Relaxed surfaces of MnPd2Ba2 (P-3m1)

Miller indices refer to the conventional cell with roughly a = 4.5 Å, c = 9.5 Å. A slab's termination, or an adsorbate's site, needn't be the most stable one. Unless it was free, the lattice is the bulk crystal's, which may come from another functional.

A (0001) slab (8 Ba, 4 Mn and 8 Pd atoms), relaxed in r2SCAN:
20
Lattice="4.4838 0 0 0 7.8418 0 0 0 30.5654" pbc="T T F"
Ba 2.242 1.177 7.981
Ba 0 5.098 7.981
Pd 0 2.471 9.916
Pd 2.242 6.392 9.916
Mn 2.242 3.79 10.556
Mn 0 7.71 10.556
Pd 2.242 1.186 11.156
Pd 0 5.106 11.156
Ba 0 2.479 13.155
Ba 2.242 6.4 13.155
Ba 2.242 0.987 17.411
Ba 0 4.907 17.411
Pd 0 2.28 19.409
Pd 2.242 6.201 19.409
Mn 2.242 3.597 20.009
Mn 0 7.518 20.009
Pd 2.242 0.994 20.65
Pd 0 4.915 20.65
Ba 0 2.288 22.585
Ba 2.242 6.209 22.585

A (10-16) slab (16 Ba, 8 Mn and 16 Pd atoms, net moment 1.3 μB), relaxed in r2SCAN with the first 25 atoms held:
40
Lattice="4.4838 0 0 0 25.2457 0 0 0 30.5304" pbc="T T F"
Pd 2.242 16.535 12.227
Ba 2.242 10.966 12.345
Mn 0 17.985 12.302
Ba 2.242 25.005 12.258
Pd 2.242 19.436 12.376
Pd 0 12.905 13.709
Ba 0 21.375 13.74
Ba 0 7.336 13.827
Mn 2.242 14.355 13.783
Pd 0 15.806 13.858
Pd 2.242 9.274 15.191
Ba 2.242 17.745 15.222
Ba 2.242 3.706 15.309
Mn 0 10.725 15.265
Pd 2.242 12.176 15.34
Pd 0 5.644 16.673
Mn 2.242 7.095 16.747
Ba 0 14.115 16.703
Ba 0 0.076 16.791
Pd 0 8.546 16.821
Pd 2.242 2.014 18.154
Mn 0 3.465 18.229
Ba 2.242 10.484 18.185
Pd 2.242 4.916 18.303
Ba 2.242 21.691 18.272
Ba 0 22.001 7.933
Pd 2.242 23.807 9.347
Mn 0 25.123 9.295
Ba 2.242 18.29 9.411
Pd 0 20.172 10.718
Mn 2.242 21.611 10.84
Ba 0 14.617 10.914
Pd 0 23.086 10.969
Pd 0 23.619 19.456
Ba 0 6.823 19.623
Mn 2.242 25.078 19.619
Pd 0 1.271 19.801
Ba 2.242 3.118 21.132
Pd 2.242 22.98 21.063
Ba 0 24.454 22.476
